Relaxed structures from a DFT study of P on O's site in ZnO (P63mc)

They can include metastable forms, forms that only their symmetry keeps from distorting, and reference structures, such as a clean host or a free molecule. Many lattices were held, and may come from another functional. Learned potentials proposed many of the starting structures, and made any amorphous part.

A supercell with the defect (69 O, 1 P and 70 Zn atoms, net moment 1 μB), relaxed in HSE06:
140
Lattice="0 11.2078 -5.2115 8.0885 -8.4059 -5.2115 -8.0885 -8.4059 -5.2115" pbc="T T T"
O 0.004 -9.362 -13.648
O -0.034 -3.705 -13.623
Zn 1.629 -4.672 -13.107
Zn -0.013 -7.496 -13.01
Zn -1.633 -4.682 -13.019
Zn -3.239 -1.875 -13.035
Zn -0.003 -1.831 -13.009
Zn 3.249 -1.807 -12.978
O -0.069 -12.931 -11.063
O -3.236 -7.459 -11.075
O 1.618 -4.673 -11.101
O -3.202 -1.926 -11.063
O -4.77 0.791 -11.074
O 1.622 -10.273 -11.04
O -1.641 -10.215 -11.048
O -0.003 -7.478 -11.038
O 3.236 -7.481 -11.035
O -1.614 -4.693 -11.049
O 0.006 -1.862 -11.04
O 3.241 -1.846 -11.011
O -1.617 0.939 -11.049
O 1.624 0.935 -11.05
O 4.877 0.954 -11.046
Zn 0.008 -3.747 -10.458
Zn 3.231 -3.742 -10.466
Zn -0.204 -14.74 -10.37
Zn 1.624 -12.15 -10.421
Zn -1.691 -12.059 -10.412
Zn 0.005 -9.345 -10.418
Zn -1.618 -6.553 -10.413
Zn 1.617 -6.527 -10.449
Zn -3.225 -3.774 -10.411
Zn -4.816 -1.042 -10.409
Zn -1.625 -0.933 -10.445
Zn 1.615 -0.926 -10.413
Zn 4.871 -0.914 -10.427
Zn -6.404 1.587 -10.369
Zn -3.253 1.875 -10.438
Zn 0.003 1.868 -10.437
Zn 3.246 1.869 -10.435
Zn 6.514 1.884 -10.433
O -4.87 -6.543 -8.501
O 1.608 -6.537 -8.465
O -0.006 -3.751 -8.476
O 3.229 -3.744 -8.478
O -1.632 -0.947 -8.47
O 4.862 -0.924 -8.455
O -3.246 1.866 -8.458
O -0.003 1.87 -8.453
O 3.237 1.871 -8.453
O 6.486 1.867 -8.454
O -1.609 4.673 -8.455
O 1.626 4.676 -8.468
O 4.852 4.666 -8.456
O -1.631 -12.124 -8.436
O 1.622 -12.137 -8.439
O -3.257 -9.326 -8.443
O -0.005 -9.344 -8.44
O 3.241 -9.344 -8.438
O -1.637 -6.548 -8.438
O 4.844 -6.542 -8.437
O -6.468 -3.757 -8.437
O -3.245 -3.759 -8.436
O 6.459 -3.726 -8.442
O -4.85 -0.962 -8.435
O 1.612 -0.936 -8.436
O -6.464 1.811 -8.403
O -4.785 4.715 -8.303
Zn -0.017 -1.886 -7.863
Zn 3.249 -1.879 -7.866
Zn -1.628 0.919 -7.864
Zn -4.869 -10.285 -7.833
Zn -1.636 -10.252 -7.813
Zn 1.618 -10.267 -7.818
Zn 4.876 -10.246 -7.811
Zn -3.269 -7.462 -7.803
Zn -0.005 -7.471 -7.835
Zn 3.221 -7.47 -7.833
Zn -4.86 -4.7 -7.793
Zn -1.615 -4.678 -7.822
Zn 1.615 -4.669 -7.843
Zn 4.843 -4.669 -7.833
Zn -6.469 -1.889 -7.803
Zn -3.229 -1.891 -7.811
Zn 6.464 -1.867 -7.809
Zn -4.827 0.903 -7.792
Zn 1.619 0.937 -7.842
Zn 4.862 0.94 -7.841
Zn -3.187 3.709 -7.776
Zn 0.012 3.748 -7.85
Zn 3.233 3.742 -7.834
Zn -1.613 6.536 -7.819
Zn 1.621 6.535 -7.818
P -6.462 -7.477 -5.867
O 0.023 -7.477 -5.856
O 3.215 -7.477 -5.856
O 1.614 -4.664 -5.864
O -0.026 -1.884 -5.888
O 3.256 -1.879 -5.889
O -1.644 0.924 -5.89
O 1.606 0.933 -5.853
O 3.235 3.741 -5.859
O -0.002 3.764 -5.879
O -3.174 -7.455 -5.827
O 6.413 -7.448 -5.837
O -1.604 -4.662 -5.843
O 4.838 -4.66 -5.849
O -4.798 -4.606 -5.817
O -3.22 -1.838 -5.838
O -3.224 3.713 -5.811
O -1.634 6.515 -5.846
O 1.621 6.507 -5.838
O -0.012 9.252 -5.839
Zn 1.614 -0.977 -5.335
Zn -0.044 1.891 -5.329
Zn 3.24 1.877 -5.271
Zn -1.561 -6.526 -5.219
Zn 1.619 -6.525 -5.231
Zn 4.796 -6.524 -5.219
Zn -3.184 -3.684 -5.197
Zn 0.01 -3.73 -5.215
Zn 3.221 -3.73 -5.225
Zn -4.852 -0.94 -5.204
Zn -1.6 -0.918 -5.213
Zn 4.824 -0.904 -5.211
Zn -3.236 1.85 -5.197
Zn 1.618 4.645 -5.203
Zn -1.62 4.661 -5.201
Zn -0.014 7.399 -5.2
Zn -4.652 -6.41 -5.037
O 1.615 -1.016 -3.371
O -0.077 1.914 -3.368
O 3.236 -3.752 -3.252
O -3.218 -3.71 -3.22
O 0.004 -3.746 -3.24
O -1.59 -0.918 -3.232
Zn 1.531 0.891 -2.941
Zn 0.019 -1.876 -2.605
Zn -1.611 0.951 -2.603
Zn -0.013 3.731 -2.612
